Relaxed surfaces of Tl4In2Se5 (P4132)

Miller indices refer to the conventional cell with roughly a = 11.0 Å. A slab's termination, or an adsorbate's site, needn't be the most stable one. Unless it was free, the lattice is the bulk crystal's, which may come from another functional.

A (110) slab (16 In, 40 Se and 32 Tl atoms), relaxed in r2SCAN+rVV10 with the first 44 atoms held:
88
Lattice="11.4185 0 0 0 16.1482 0 0 0 30.5482" pbc="T T F"
Se 3.924 12.364 11.49
Se 10.349 15.895 11.49
Tl 9.299 4.526 11.726
Tl 4.974 7.585 11.726
In 7.811 0 12.191
In 6.462 12.111 12.191
Se 0.628 4.037 12.367
Se 2.226 8.074 12.367
Se 3.483 0.888 13.256
In 4.957 2.973 13.256
Tl 7.137 6.056 13.256
In 9.316 9.138 13.256
Se 10.79 11.223 13.256
Se 7.494 2.271 13.508
Se 6.779 9.84 13.508
Tl 0.735 1.529 13.745
Tl 2.119 10.582 13.745
Se 7.137 14.13 13.761
Tl 1.427 6.056 14.234
Tl 9.991 0 15.274
Se 4.282 4.543 15.274
Se 9.991 7.568 15.274
Tl 4.282 12.111 15.274
Tl 9.991 13.09 15.274
Tl 4.282 15.17 15.274
Tl 7.137 6.056 16.314
Tl 7.829 1.529 16.803
Tl 6.445 10.582 16.803
Se 1.427 14.13 16.787
Se 1.07 2.271 17.04
Se 1.785 9.84 17.04
Se 5.081 0.888 17.293
In 3.607 2.973 17.293
Tl 1.427 6.056 17.293
In 10.666 9.138 17.293
Se 9.192 11.223 17.293
Se 7.936 4.037 18.181
Se 6.337 8.074 18.181
In 0.753 0 18.357
In 2.102 12.111 18.357
Tl 10.683 4.526 18.822
Tl 3.59 7.585 18.822
Se 4.64 12.364 19.058
Se 9.634 15.895 19.058
Se 4.197 12.739 7.484
Tl 4.413 6.313 7.99
Tl 6.947 13.973 8.014
Tl 9.927 6.004 8.15
Tl 1.726 13.871 8.172
Tl 6.128 2.497 8.733
Tl 8.172 9.583 8.663
Se 1.47 6.161 8.824
Se 1.148 10.361 8.884
Se 1.872 1.958 9.042
Se 9.174 3.259 9.084
Se 5.204 8.857 9.144
In 3.7 10.967 9.269
In 10.984 1.795 10.098
Se 8.002 12.092 10.125
Se 6.273 16.101 10.122
In 0.745 8.275 10.305
In 2.252 4.161 10.354
Tl 10.905 12.697 10.646
Tl 3.442 15.466 10.647
Se 4.791 4.333 10.984
Se 9.63 7.828 10.958
Se 3.921 4.283 19.59
Se 10.5 7.778 19.564
Tl 9.151 12.794 19.902
Tl 5.196 15.562 19.902
In 6.455 3.836 20.243
In 7.962 7.95 20.194
Se 2.292 0.019 20.424
Se 0.564 12.158 20.426
In 5.275 10.317 20.45
In 9.409 1.144 21.279
Se 10.914 3.254 21.405
Se 3.465 8.852 21.464
Se 7.581 10.154 21.506
Se 6.858 1.75 21.664
Se 7.179 5.95 21.724
Tl 0.418 9.615 21.816
Tl 2.462 2.528 21.885
Tl 4.217 6.108 22.398
Tl 7.436 14.388 22.376
Tl 1.237 14.286 22.534
Tl 10.122 5.799 22.558
Se 9.907 15.521 23.064

A (110) slab (16 In, 40 Se and 32 Tl atoms), relaxed in r2SCAN+rVV10 with the first 38 atoms held:
88
Lattice="11.4185 0 0 0 16.1482 0 0 0 30.0425" pbc="T T F"
Tl 7.137 6.056 12.024
Tl 7.829 1.529 12.513
Tl 6.445 10.582 12.513
Se 1.427 14.13 12.497
Se 1.07 2.271 12.75
Se 1.785 9.84 12.75
Se 5.081 0.888 13.003
In 3.607 2.973 13.003
Tl 1.427 6.056 13.003
In 10.666 9.138 13.003
Se 9.192 11.223 13.003
Se 7.936 4.037 13.891
Se 6.337 8.074 13.891
In 0.753 0 14.067
In 2.102 12.111 14.067
Tl 10.683 4.526 14.532
Tl 3.59 7.585 14.532
Se 4.64 12.364 14.768
Se 9.634 15.895 14.768
Se 3.924 4.29 15.274
Se 10.349 7.821 15.274
Tl 9.299 12.6 15.51
Tl 4.974 15.659 15.51
In 6.462 4.037 15.975
In 7.811 8.074 15.975
Se 2.226 0 16.151
Se 0.628 12.111 16.151
In 9.316 1.064 17.04
Se 10.79 3.149 17.04
Se 3.483 8.963 17.04
In 4.957 11.047 17.04
Tl 7.137 14.13 17.04
Se 6.779 1.766 17.293
Se 7.494 10.346 17.293
Tl 2.119 2.508 17.529
Se 7.137 6.056 17.546
Tl 0.735 9.603 17.529
Tl 1.427 14.13 18.018
Tl 9.237 2.661 6.763
Tl 5.037 9.45 6.763
Se 4.819 12.381 7.597
Se 9.454 15.878 7.597
Se 4.689 0.351 8.418
Se 9.584 11.76 8.418
Se 11.114 3.875 8.738
Se 3.159 8.236 8.738
In 7.033 12.219 8.736
In 7.24 16.041 8.736
Tl 7.137 6.056 8.903
Tl 1.851 2.138 9.518
Se 7.533 2.714 9.523
Se 6.74 9.398 9.523
Tl 1.003 9.973 9.518
Tl 1.427 6.056 9.791
Tl 10.204 1.473 10.263
In 5.194 1.975 10.339
In 9.079 10.136 10.339
Tl 4.069 10.638 10.263
Tl 4.008 14.103 10.302
Tl 10.265 14.157 10.302
Se 7.137 14.13 10.618
Se 4.071 4.293 10.808
Se 10.202 7.818 10.808
Se 4.493 12.368 19.234
Se 9.78 15.892 19.234
Se 1.427 6.056 19.424
In 10.904 2.062 19.703
Tl 4.556 6.029 19.741
Tl 9.717 6.083 19.741
In 3.369 10.049 19.703
Tl 4.495 2.564 19.78
Tl 9.778 9.548 19.78
Tl 7.137 14.13 20.251
Se 1.823 1.324 20.52
Tl 7.561 1.899 20.524
Tl 6.712 10.212 20.524
Se 1.031 10.788 20.52
Tl 1.427 14.13 21.139
Se 5.405 0.162 21.305
In 1.531 4.145 21.307
In 1.323 7.967 21.307
Se 8.869 11.949 21.305
Se 10.399 3.686 21.624
Se 3.874 8.425 21.624
Se 3.745 4.307 22.446
Se 10.528 7.804 22.446
Tl 3.527 1.376 23.279
Tl 10.746 10.736 23.279

A (111) slab (16 In, 40 Se and 32 Tl atoms), relaxed in r2SCAN+rVV10 with the first 35 atoms held:
88
Lattice="16.1482 0 0 8.0741 13.9848 0 0 0 28.4109" pbc="T T F"
Tl 18.167 7.593 11.708
Tl 13.64 8.44 11.708
Tl 16.638 11.936 11.708
Se 4.037 1.305 12.096
Se 13 2.844 12.096
Se 7.186 9.836 12.096
In 15.084 4.047 12.947
In 21.25 11.04 12.947
In 12.111 12.883 12.947
In 0 0 13.726
Se 8.327 2.185 13.792
Se 5.803 5.681 13.792
Se 10.093 6.119 13.792
Tl 11.622 1.483 14.205
Tl 3.548 3.178 14.205
Tl 18.167 5.827 14.205
Se 14.383 6.265 14.205
Tl 9.053 9.323 14.205
Tl 12.111 9.323 14.205
Se 19.68 9.323 14.205
Se 14.383 12.381 14.205
Tl 18.167 12.819 14.205
Se 16.401 2.477 14.618
Se 10.093 12.527 14.618
Se 21.951 12.965 14.618
In 8.074 4.662 14.685
In 7.01 0.614 15.464
In 12.111 5.763 15.464
In 5.101 7.607 15.464
Se 4.926 1.818 16.315
Se 12.111 3.357 16.315
Se 7.186 8.81 16.315
Tl 16.638 6.71 16.703
Tl 13.64 10.206 16.703
Tl 18.167 11.054 16.703
Se 16.783 6.847 7.324
Se 13.686 10.011 7.324
Se 17.975 11.111 7.324
In 16.148 9.323 7.699
In 15.538 6.205 9.397
In 19.153 10.354 9.397
In 13.753 11.41 9.397
Se 13.059 6.553 9.622
Se 20.092 8.033 9.622
Se 15.294 13.384 9.622
Tl 13.549 0.769 9.913
Tl 1.966 1.867 9.913
Tl 8.708 11.349 9.913
Se 16.148 9.323 10.413
Tl 6.583 1.859 10.905
Tl 11.247 4.772 10.905
Tl 6.392 7.354 10.905
Se 16.788 4.61 11.058
Se 11.747 11.126 11.058
Se 19.91 12.233 11.058
Se 0 0 11.166
Tl 8.074 4.662 11.366
Tl 0 0 16.967
Se 8.77 0.002 17.257
Se 8.074 4.662 17.27
Se 3.691 6.388 17.257
Se 11.761 7.594 17.257
Tl 14.61 2.734 17.552
Se 16.148 9.323 17.643
Tl 22.624 11.285 17.552
Tl 11.211 13.95 17.552
Tl 10.098 2.991 18.571
Tl 5.615 3.745 18.571
Tl 8.509 7.249 18.571
Se 15.262 5.25 18.847
Se 20.119 10.592 18.847
Se 13.064 12.127 18.847
In 13.039 6.483 19.234
In 20.163 8.051 19.234
In 15.243 13.436 19.234
In 16.148 9.323 20.175
Se 6.877 1.556 20.656
Se 11.363 5.178 20.656
Se 5.983 7.251 20.656
Se 18.143 7.862 21.045
Se 13.885 8.326 21.045
Se 16.416 11.781 21.045
Tl 9.579 1.114 21.292
Tl 4.249 5.132 21.292
Tl 10.394 7.739 21.292
Tl 15.738 5.869 21.753
Tl 19.345 10.695 21.753
Tl 13.362 11.406 21.753

A (221) slab (24 In, 60 Se and 48 Tl atoms), relaxed in r2SCAN+rVV10 with the first 67 atoms held:
132
Lattice="16.1482 0 0 8.0741 24.2224 0 0 0 28.6754" pbc="T T F"
Tl 18.167 9.42 11.483
Tl 22.693 20.716 11.714
Se 8.327 5.803 12.077
In 4.037 2.41 12.158
Tl 3.548 6.871 12.204
In 5.101 11.475 12.21
Tl 13.64 22.02 12.175
Se 23.334 23.469 12.168
In 8.074 8.429 12.262
Tl 8.074 18.167 12.435
Tl 11.133 18.167 12.435
Se 16.654 18.167 12.435
Tl 18.167 21.205 12.406
Tl 18.167 15.129 12.464
In 16.148 3.682 12.608
In 13.175 0.636 12.66
Tl 11.622 5.24 12.665
In 12.111 9.701 12.711
Se 7.186 12.865 12.701
Tl 13.64 14.313 12.694
Se 16.401 6.308 12.792
Tl 6.545 15.618 13.155
Tl 10.093 2.691 13.386
Se 6.308 2.27 13.505
Tl 16.638 10.949 13.646
Se 13.877 2.944 13.744
Se 2.019 2.523 13.863
Se 16.148 13.753 13.957
In 7.01 4.747 14.113
Se 13 16.741 14.071
Se 12.111 7.617 14.185
Se 11.858 11.86 14.218
Tl 9.053 23.55 14.338
Tl 12.111 23.55 14.338
Se 19.68 23.55 14.338
Se 3.784 11.017 14.457
Se 20.185 15.26 14.49
Se 4.926 6.136 14.604
In 15.084 18.13 14.563
Se 8.074 9.124 14.718
Se 10.093 20.354 14.812
Se 21.951 19.932 14.932
Tl 8.563 11.928 15.03
Se 14.383 20.607 15.17
Tl 18.167 20.185 15.289
Tl 14.619 7.259 15.52
Se 8.327 16.568 15.883
Tl 5.566 8.563 15.981
Se 15.26 10.012 15.974
In 20.185 13.175 15.964
Tl 19.696 17.637 16.01
In 21.25 22.241 16.016
In 8.074 19.194 16.068
Tl 3.059 4.71 16.241
Se 8.58 4.71 16.241
Tl 16.148 4.71 16.241
Tl 10.093 7.748 16.212
Tl 10.093 1.672 16.27
In 16.148 14.448 16.414
Tl 5.566 0.856 16.5
In 13.175 11.402 16.466
Tl 11.622 16.006 16.471
In 12.111 20.467 16.518
Se 23.334 23.63 16.507
Se 16.401 17.074 16.598
Tl 14.619 2.161 16.962
Tl 10.093 13.457 17.192
Se 17.997 23.056 7.378
Tl 19.247 20.23 7.677
Se 13.547 22.413 7.881
Tl 13.932 8.881 8.263
Se 6.72 2.418 8.537
Tl 17.784 4.943 8.492
Se 16.416 19.412 8.598
In 15.951 21.953 8.607
Tl 13.459 3.402 8.751
Se 16.591 7.772 8.989
In 5.465 0.354 9.13
Tl 6.323 5.337 9.422
Tl 10.062 6.861 9.438
Tl 17.908 16.71 9.522
Tl 0.612 0.207 9.659
Se 15.191 15.738 9.743
In 18.817 23.519 9.77
Tl 7.985 11.56 10.006
Se 16.051 3.048 10.128
Se 12.854 6.079 10.089
Se 20.211 21.402 10.323
In 14.929 18.206 10.46
Se 3.822 4.462 10.635
Tl 16.213 12.902 10.573
Se 11.737 1.518 10.682
Se 12.827 19.619 10.733
Se 19.257 12.262 10.777
Se 3.598 0.177 10.937
Tl 8.251 2.229 10.902
In 14.981 7.314 10.929
Se 16.349 23.26 10.934
Se 5.998 9.311 10.961
Se 10.129 9.455 10.969
Se 14.272 9.842 11.279
Tl 18.443 10.055 16.931
In 6.343 15.609 17.198
Se 6.255 13.078 17.293
Se 18.129 13.154 17.606
Se 14.026 13.669 17.655
Tl 16.322 20.419 17.84
Se 4.704 3.157 17.92
Se 11.772 22.652 17.856
Se 16.206 23.806 17.888
Se 11.244 10.788 17.964
Se 11.996 18.384 18.009
Se 19.78 21.385 17.991
In 6.772 4.646 18.162
Se 12.113 1.444 18.308
Se 20.888 16.966 18.518
Se 8.229 19.909 18.525
Se 6.481 7.111 18.689
Tl 15.719 11.494 18.876
Tl 8.633 22.785 19.006
In 18.77 23.574 18.953
Tl 14.519 17.386 19.212
Tl 9.22 6.905 19.339
In 13.952 22.678 19.412
Tl 21.741 19.519 19.84
Se 8.419 3.612 19.995
Tl 11.042 20.212 20.086
Se 14.668 20.382 20.149
In 7.902 1.116 20.183
Se 5.557 0.451 20.905
Tl 11.238 2.773 20.912
Se 18.044 24.181 21.336
